Relaxed surfaces of Ni5Al6 (Immm)

Miller indices refer to the conventional cell with roughly a = 4.0 Å, b = 5.8 Å, c = 12.0 Å. A slab's termination, or an adsorbate's site, needn't be the most stable one. Unless it was free, the lattice is the bulk crystal's, which may come from another functional.

A (123) slab (36 Al and 30 Ni atoms), relaxed in r2SCAN:
66
Lattice="6.9189 0 0 0.0918 9.8633 0 0 0 24.1842" pbc="T T F"
Al 2.305 0.781 6.914
Al 0.046 2.461 7.002
Al 4.638 4.104 7.007
Al 2.323 5.674 6.977
Al 4.667 9.029 6.979
Ni 6.898 0.023 7.146
Ni 2.408 3.189 7.141
Ni 4.548 6.6 7.109
Al 6.88 7.433 7.093
Ni 4.671 1.631 7.183
Ni 2.299 8.167 7.175
Al 1.145 4.1 8.932
Al 5.819 5.761 8.947
Ni 3.44 9.85 9.035
Al 5.705 0.735 9.141
Ni 1.122 1.611 9.123
Al 3.483 2.414 9.122
Ni 5.778 3.271 9.087
Ni 3.5 4.912 9.118
Ni 1.257 6.528 9.084
Al 3.562 7.405 9.083
Al 1.143 8.999 9.088
Ni 2.199 3.245 11.007
Ni 6.91 4.885 11.01
Al 6.893 7.364 10.999
Al 4.657 9.032 11.035
Al 2.316 0.797 11.104
Al 6.81 2.385 11.112
Al 4.562 3.993 11.148
Al 2.328 5.677 11.131
Ni 4.619 6.511 11.078
Ni 2.32 8.17 11.112
Ni 0.104 9.806 11.145
Al 3.402 2.423 13.036
Ni 1.032 6.473 13.039
Al 5.635 0.739 13.053
Al 1.154 4.031 13.072
Al 5.647 5.619 13.08
Al 3.398 7.248 13.149
Ni 5.735 8.109 13.073
Ni 3.436 9.769 13.106
Ni 1.053 1.531 13.175
Ni 5.765 3.171 13.177
Al 1.162 8.916 13.185
Al 2.258 5.681 15.043
Ni 4.463 1.504 15.067
Ni 2.185 3.145 15.097
Al 4.481 4.003 15.062
Ni 6.841 4.806 15.061
Ni 4.615 6.429 15.15
Al 6.912 7.281 15.096
Al 4.493 8.875 15.101
Ni 6.798 9.752 15.1
Al 2.145 0.655 15.237
Al 6.818 2.316 15.252
Ni 5.555 3.227 17.043
Ni 3.293 4.785 17.001
Ni 1.065 6.393 17.038
Ni 5.756 8.113 17.01
Al 1.176 8.847 17.092
Ni 3.507 9.679 17.075
Al 5.64 0.742 17.207
Al 3.325 2.312 17.177
Al 0.999 3.955 17.182
Al 3.388 7.25 17.205
Al 5.658 5.635 17.27

A (001) slab (12 Al and 10 Ni atoms), relaxed in r2SCAN:
22
Lattice="4.0005 0 0 0 5.7687 0 0 0 24.0922" pbc="T T F"
Al 2 1.436 7.034
Al 2 4.333 7.034
Ni 0 0 7.05
Ni 0 2.884 7.252
Al 0 1.356 9.061
Ni 2 2.884 9.103
Al 0 4.413 9.061
Al 2 1.394 10.994
Ni 0 2.884 11.037
Al 2 4.374 10.994
Ni 0 0 11.146
Ni 2 2.884 12.947
Ni 2 0 13.055
Al 0 1.49 13.098
Al 0 4.279 13.098
Ni 0 0 14.989
Al 2 1.528 15.031
Al 2 4.24 15.031
Ni 2 0 16.84
Ni 2 2.884 17.042
Al 0 1.449 17.059
Al 0 4.32 17.059

A (112) slab (24 Al and 20 Ni atoms), relaxed in r2SCAN:
44
Lattice="6.9189 0 0 1.2483 6.9082 0 0 0 25.0326" pbc="T T F"
Al 3.548 3.035 7.085
Ni 5.731 3.835 7.36
Al 1.122 4.575 7.589
Ni 3.44 5.289 7.847
Al 5.811 6.124 7.881
Al 2.279 0.759 8.298
Ni 8.129 6.893 8.3
Ni 4.645 1.547 8.669
Al 6.943 2.385 8.79
Ni 2.385 3.068 9.17
Al 4.704 3.959 9.455
Al 2.306 5.478 9.915
Ni 4.6 6.329 10.07
Al 5.697 0.104 10.397
Ni 1.133 0.995 10.577
Al 3.492 1.705 10.869
Ni 5.774 2.524 11.073
Al 1.124 3.365 11.233
Ni 3.472 4.089 11.628
Al 5.809 4.961 11.759
Ni 1.257 5.65 12.096
Al 3.563 6.493 12.279
Al 6.805 1.084 12.754
Ni 2.193 1.927 12.937
Al 4.56 2.616 13.274
Ni 6.896 3.488 13.405
Al 2.325 4.212 13.8
Ni 4.594 5.053 13.959
Al 6.876 5.871 14.164
Ni 2.316 6.582 14.455
Al 3.423 0.565 14.635
Ni 5.768 1.248 14.963
Al 1.143 2.099 15.118
Al 5.664 3.618 15.578
Ni 1.064 4.509 15.863
Al 3.426 5.192 16.243
Ni 5.723 6.029 16.364
Ni 2.239 0.684 16.732
Al 8.089 6.817 16.735
Al 4.558 1.453 17.151
Ni 6.928 2.288 17.186
Al 2.327 3.002 17.443
Ni 4.637 3.742 17.672
Al 6.821 4.542 17.948
